Relaxed structures from a DFT study of Sb on N's site at the prismatic stacking fault on (11-20) in AlN (P63mc)

They can include metastable forms and reference structures, such as a clean host or a free molecule. Learned potentials proposed many of the starting structures, and made any amorphous part.

A guest at one site (Al120N119Sb), relaxed in r2SCAN:
240
Lattice="9.9579 0 0 0 10.7633 0 -2.4895 0 23.4933" pbc="T T T"
Al 0.101 0.887 0.718
Sb 3.2 0.894 0.718
Al 5.616 0.888 0.718
N 8.052 0.89 0.718
Al 2.512 4.44 0.718
N 0.611 4.467 0.718
N 5.559 4.453 0.718
Al 7.461 4.488 0.718
N 3.082 6.243 0.718
Al 0.012 6.263 0.718
Al 4.983 6.254 0.718
N 8.067 6.279 0.718
Al 2.345 9.455 0.718
N 0.478 9.759 0.718
N 5.746 9.763 0.718
Al 7.615 9.775 0.718
Al 7.615 1.826 2.349
Al -0.011 3.64 2.294
Al 5.003 3.564 2.298
N 8.079 3.642 2.284
N 0.604 7.132 2.29
Al 2.507 7.077 2.32
N 5.576 7.143 2.281
Al 7.469 7.151 2.287
N 3.087 8.841 2.325
Al -0.009 8.918 2.328
N 8.08 8.931 2.328
Al 5.002 8.951 2.258
N 0.477 1.827 2.361
N 5.747 1.827 2.358
N 3.086 3.678 2.372
Al 2.341 1.98 2.631
Al 5.003 0.909 3.836
N 0.613 9.854 3.842
Al 2.515 9.864 3.833
N 5.559 9.861 3.826
Al 7.461 9.853 3.849
Al -0.011 0.868 3.902
N 8.079 0.867 3.892
N 0.603 4.488 3.867
Al 2.503 4.533 3.917
N 5.579 4.481 3.855
Al 7.469 4.489 3.853
Al 0 6.272 3.859
N 3.101 6.283 3.899
Al 4.995 6.273 3.851
N 8.064 6.277 3.852
N 3.088 0.913 3.973
N 0.604 1.792 5.43
N 5.577 1.79 5.415
Al 7.469 1.792 5.416
Al 0.005 3.582 5.41
N 3.088 3.591 5.439
Al 4.991 3.583 5.407
N 8.066 3.584 5.4
N 0.598 7.176 5.403
Al 2.499 7.197 5.418
N 5.58 7.179 5.4
Al 7.476 7.18 5.4
Al 0.011 8.967 5.402
N 3.087 8.982 5.409
Al 4.982 8.971 5.392
N 8.067 8.97 5.403
Al 2.504 1.798 5.5
Al 7.475 4.495 6.947
Al 0.005 6.271 6.95
Al 4.987 6.273 6.947
N 8.067 6.285 6.949
N 5.578 9.859 6.947
Al 7.475 9.876 6.948
Al 0.002 0.886 6.969
N 3.096 0.899 7.014
Al 4.99 0.886 6.96
N 8.066 0.903 6.964
N 0.597 4.481 6.957
Al 2.495 4.506 6.972
N 5.579 4.482 6.954
N 3.088 6.293 6.962
N 0.599 9.862 6.953
Al 2.498 9.879 6.958
N 0.607 1.791 8.509
Al 2.497 1.823 8.537
N 5.589 1.791 8.505
Al 7.476 1.819 8.51
Al 0.006 3.569 8.508
N 3.097 3.6 8.512
Al 4.989 3.569 8.506
N 8.075 3.598 8.497
N 0.607 7.171 8.496
Al 2.498 7.203 8.511
N 5.587 7.17 8.496
Al 7.476 7.199 8.5
Al 0.008 8.948 8.503
Al 4.988 8.948 8.5
N 3.097 8.978 8.503
N 8.076 8.977 8.496
Al 0.013 0.893 10.022
Al 4.996 0.896 10.023
N 3.103 0.963 10.039
N 8.078 0.959 10.021
N 0.61 4.428 10.019
N 5.59 4.428 10.02
Al 2.505 4.496 10.026
Al 7.483 4.493 10.016
Al 0.015 6.28 10.017
N 3.1 6.347 10.024
Al 4.995 6.28 10.018
N 8.079 6.345 10.017
N 0.611 9.805 10.018
N 5.589 9.805 10.017
Al 2.506 9.872 10.022
Al 7.483 9.87 10.016
Al 2.504 0.891 11.826
Al 7.483 0.892 11.817
N 0.611 0.957 11.814
N 5.591 0.957 11.818
N 3.101 4.428 11.82
N 8.079 4.426 11.814
Al 0.015 4.493 11.815
Al 4.995 4.493 11.818
N 0.61 6.345 11.815
Al 2.505 6.281 11.821
N 5.59 6.345 11.817
Al 7.483 6.278 11.816
N 3.1 9.801 11.821
N 8.079 9.802 11.815
Al 0.016 9.868 11.816
Al 4.994 9.869 11.818
Al 0.007 1.819 13.32
N 3.098 1.79 13.338
Al 4.988 1.818 13.329
N 8.075 1.79 13.332
N 0.607 3.597 13.33
Al 2.498 3.568 13.331
N 5.586 3.597 13.336
Al 7.476 3.567 13.327
Al 0.008 7.201 13.329
N 3.098 7.17 13.341
Al 4.988 7.2 13.333
N 8.076 7.17 13.337
Al 2.498 8.947 13.335
Al 7.476 8.947 13.33
N 0.608 8.977 13.335
N 5.587 8.977 13.338
N 0.601 0.903 14.861
Al 2.497 0.888 14.881
N 5.578 0.903 14.876
Al 7.473 0.887 14.875
Al 0.006 4.5 14.874
N 3.089 4.481 14.88
Al 4.985 4.497 14.883
N 8.067 4.481 14.876
N 0.599 6.287 14.876
Al 2.497 6.27 14.886
N 5.578 6.286 14.882
Al 7.474 6.27 14.882
Al 0.007 9.878 14.879
N 3.089 9.861 14.884
Al 4.985 9.877 14.885
N 8.068 9.862 14.88
Al 0.008 1.801 16.395
N 3.091 1.796 16.421
Al 4.987 1.799 16.422
N 8.067 1.796 16.414
N 0.599 3.592 16.413
Al 2.499 3.587 16.427
N 5.578 3.59 16.427
Al 7.475 3.587 16.423
Al 0.008 7.182 16.422
N 3.089 7.175 16.43
Al 4.987 7.178 16.431
N 8.067 7.176 16.427
N 0.599 8.97 16.422
Al 2.498 8.967 16.433
N 5.578 8.97 16.428
Al 7.476 8.967 16.427
N 0.606 0.89 17.917
Al 2.502 0.893 17.968
N 5.576 0.895 17.966
Al 7.472 0.894 17.957
N -1.892 4.487 17.971
Al 0.007 4.496 17.955
N 3.089 4.488 17.976
Al 4.987 4.486 17.979
N 0.599 6.285 17.968
Al 2.499 6.281 17.981
N 5.578 6.277 17.98
Al 7.475 6.279 17.976
N -1.891 9.867 17.976
Al 0.01 9.869 17.969
N 3.089 9.865 17.984
Al 4.987 9.865 17.978
Al 0.014 1.794 19.429
N -1.885 1.793 19.5
N 3.088 1.791 19.516
Al 4.979 1.789 19.513
N 0.598 3.587 19.492
Al 2.502 3.584 19.523
N 5.577 3.581 19.53
Al 7.474 3.584 19.518
N -1.892 7.178 19.526
Al 0.009 7.194 19.511
N 3.091 7.18 19.531
Al 4.987 7.177 19.529
N 0.598 8.979 19.522
Al 2.493 8.972 19.538
N 5.577 8.967 19.527
Al 7.479 8.968 19.526
N 0.599 0.911 20.956
N 5.589 0.866 21.037
Al 7.457 0.868 21.027
Al 0.013 4.532 21.012
N 0.612 6.281 21.031
Al 2.514 0.909 21.093
N -1.886 4.488 21.062
N 3.089 4.482 21.074
Al 4.979 4.488 21.077
Al 2.506 6.273 21.079
N 5.575 6.275 21.078
Al 7.469 6.272 21.07
N -1.877 9.855 21.087
Al 0.025 9.862 21.097
N 3.069 9.862 21.104
Al 4.971 9.852 21.08
Al -0.148 1.979 22.298
N -2.013 1.827 22.568
N 3.257 1.827 22.572
Al 5.125 1.825 22.58
Al 2.514 3.564 22.631
N 5.59 3.641 22.645
Al 7.458 3.64 22.634
N 0.597 3.677 22.557
N -1.885 7.132 22.639
Al 0.017 7.076 22.609
N 3.086 7.143 22.649
Al 4.979 7.15 22.642
N 0.598 8.841 22.605
N 5.59 8.93 22.601
Al 7.459 8.918 22.601
Al 2.512 8.951 22.672

A guest at one site (Al120N119Sb), relaxed in r2SCAN:
240
Lattice="9.9579 0 0 0 10.7633 0 -2.4895 0 23.4933" pbc="T T T"
Al 5.002 0.878 0.705
Al -0.011 6.331 0.741
Al 5.003 6.255 0.745
N 8.079 6.332 0.731
N 0.604 9.822 0.737
N 5.576 9.833 0.727
Al 7.469 9.841 0.734
Al -0.009 0.845 0.775
N 3.087 0.768 0.771
N 8.08 0.858 0.775
N 0.477 4.518 0.808
N 5.747 4.517 0.805
Al 7.615 4.516 0.796
N 3.086 6.368 0.819
Al 2.507 9.767 0.768
Al 2.341 4.67 1.079
N 0.613 1.782 2.289
Al 2.515 1.79 2.28
N 5.559 1.789 2.273
Al 7.461 1.78 2.296
Al -0.011 3.559 2.349
Al 5.003 3.6 2.283
N 8.079 3.557 2.34
N 0.604 7.179 2.314
N 5.579 7.173 2.302
Al 7.469 7.179 2.299
Al 0 8.963 2.306
N 3.102 8.973 2.346
Al 4.995 8.964 2.297
N 8.064 8.966 2.299
N 3.088 3.602 2.421
Al 2.503 7.223 2.364
Al 0.011 0.895 3.85
Al 4.982 0.899 3.839
N 8.067 0.896 3.848
N 8.066 6.273 3.845
N 0.598 9.868 3.849
N 5.58 9.871 3.845
Al 7.476 9.869 3.847
N 3.087 0.908 3.855
N 0.604 4.484 3.875
Al 2.503 4.486 3.948
N 5.577 4.482 3.86
Al 7.469 4.481 3.863
Al 0.005 6.274 3.857
N 3.088 6.279 3.884
Al 4.991 6.275 3.854
Al 2.499 9.886 3.865
N 0.599 1.794 5.401
Al 2.5 1.798 5.407
N 5.578 1.791 5.395
Al 7.476 1.795 5.398
Al 0.003 3.584 5.418
Al 4.992 3.583 5.41
N 8.066 3.588 5.412
N 0.598 7.177 5.405
Al 2.497 7.188 5.421
N 5.579 7.177 5.402
Al 7.477 7.178 5.396
Al 0.007 8.969 5.399
N 3.088 8.978 5.41
Al 4.989 8.97 5.396
N 8.067 8.97 5.397
N 3.096 3.583 5.461
Al 0.006 0.887 6.945
Al 4.986 0.887 6.942
N 8.068 0.903 6.947
Al 0.005 6.271 6.949
Al 4.987 6.271 6.948
N 8.067 6.287 6.947
N 0.599 9.862 6.947
N 5.579 9.862 6.946
Al 7.475 9.877 6.942
N 3.089 0.903 6.954
N 0.598 4.482 6.959
Al 2.496 4.5 6.979
N 5.58 4.482 6.956
Al 7.474 4.497 6.951
N 3.089 6.289 6.962
Al 2.496 9.881 6.952
N 0.608 1.789 8.492
Al 2.499 1.818 8.503
N 5.586 1.788 8.491
Al 7.476 1.817 8.497
Al 0.006 3.566 8.504
N 3.099 3.595 8.513
Al 4.988 3.567 8.503
N 8.075 3.595 8.496
N 0.608 7.173 8.493
Al 2.498 7.204 8.507
N 5.587 7.172 8.493
Al 7.476 7.201 8.497
Al 0.007 8.95 8.497
Al 4.988 8.95 8.498
N 3.098 8.98 8.497
N 8.075 8.979 8.49
Al 0.015 0.894 10.011
Al 4.994 0.894 10.012
N 3.1 0.96 10.016
N 8.079 0.96 10.012
N 0.611 4.427 10.011
N 5.59 4.427 10.015
Al 2.505 4.492 10.022
Al 7.483 4.492 10.011
Al 0.015 6.28 10.01
N 3.101 6.346 10.018
Al 4.995 6.279 10.013
N 8.079 6.344 10.011
N 0.61 9.806 10.011
N 5.59 9.806 10.013
Al 2.505 9.873 10.015
Al 7.484 9.872 10.01
Al 2.505 0.894 11.814
Al 7.483 0.894 11.81
N 0.611 0.959 11.808
N 5.589 0.96 11.811
N 3.102 4.428 11.814
N 8.078 4.426 11.806
Al 0.014 4.491 11.802
Al 4.995 4.492 11.811
N 0.61 6.345 11.806
Al 2.505 6.28 11.814
N 5.59 6.345 11.812
Al 7.483 6.278 11.809
N 3.101 9.806 11.813
N 8.079 9.805 11.809
Al 0.015 9.872 11.808
Al 4.995 9.872 11.812
Al 0.009 1.818 13.32
N 3.097 1.788 13.334
Al 4.987 1.817 13.325
N 8.076 1.788 13.33
N 0.609 3.594 13.311
Al 2.499 3.566 13.322
N 5.586 3.595 13.327
Al 7.475 3.565 13.317
Al 0.008 7.204 13.316
N 3.098 7.173 13.332
Al 4.987 7.201 13.326
N 8.075 7.172 13.328
Al 2.498 8.95 13.327
Al 7.476 8.95 13.324
N 0.608 8.98 13.327
N 5.586 8.979 13.332
Al 0.006 4.5 14.844
N 0.599 0.903 14.869
Al 2.496 0.887 14.882
N 5.578 0.903 14.876
Al 7.475 0.887 14.877
N 3.091 4.482 14.869
Al 4.985 4.497 14.871
N 8.067 4.482 14.862
N 0.599 6.289 14.861
Al 2.498 6.271 14.877
N 5.578 6.287 14.876
Al 7.473 6.271 14.873
Al 0.007 9.881 14.871
N 3.09 9.862 14.878
Al 4.986 9.877 14.881
N 8.067 9.862 14.874
Al 0.01 1.798 16.416
N 3.089 1.791 16.429
Al 4.987 1.795 16.425
N 8.067 1.794 16.422
N 0.606 3.583 16.362
Al 2.502 3.583 16.415
N 5.577 3.588 16.411
Al 7.472 3.583 16.404
Al 0.007 7.188 16.402
N 3.089 7.177 16.422
Al 4.987 7.178 16.426
N 8.066 7.177 16.417
N 0.599 8.978 16.413
Al 2.499 8.97 16.428
N 5.578 8.97 16.426
Al 7.476 8.968 16.423
N -1.885 4.484 17.947
Al 0.014 4.486 17.875
N 0.598 6.279 17.939
N 0.598 0.907 17.969
Al 2.493 0.899 17.985
N 5.577 0.896 17.974
Al 7.479 0.895 17.973
N 3.088 4.482 17.963
Al 4.979 4.481 17.96
Al 2.502 6.275 17.97
N 5.577 6.273 17.978
Al 7.474 6.274 17.965
N -1.892 9.868 17.974
Al 0.009 9.886 17.958
N 3.091 9.871 17.978
Al 4.987 9.869 17.976
N 0.599 3.602 19.403
N -1.877 1.782 19.534
Al 0.025 1.79 19.544
Al 4.971 1.78 19.527
Al 2.514 3.6 19.541
N 5.589 3.557 19.483
Al 7.457 3.559 19.474
N -1.886 7.179 19.509
Al 0.013 7.223 19.459
N 3.089 7.173 19.521
Al 4.979 7.179 19.524
N 0.612 8.973 19.477
Al 2.506 8.964 19.526
N 5.575 8.966 19.524
Al 7.469 8.963 19.517
N 3.069 1.789 19.551
Al -0.148 4.67 20.745
Al 7.459 0.845 21.048
N 5.591 0.858 21.048
N -2.013 4.518 21.015
N 3.257 4.517 21.019
Al 5.125 4.516 21.027
N 0.597 6.368 21.004
N 0.598 0.768 21.052
Al 2.512 0.878 21.118
Al 2.514 6.255 21.078
N 5.59 6.332 21.092
Al 7.458 6.331 21.081
N -1.885 9.822 21.086
Al 0.017 9.767 21.055
N 3.086 9.833 21.096
Al 4.979 9.841 21.089
Al -0.144 1.383 22.658
N -2.011 1.687 22.658
N 3.257 1.69 22.658
Al 5.126 1.702 22.658
Al -2.389 3.578 22.658
Sb 0.711 3.585 22.658
Al 3.127 3.579 22.658
N 5.562 3.581 22.658
Al 0.023 7.131 22.658
N 3.07 7.144 22.658
N -1.878 7.158 22.658
Al 4.972 7.178 22.658
N 0.593 8.934 22.658
Al 2.494 8.945 22.658
N 5.577 8.97 22.658
Al 7.481 8.954 22.658
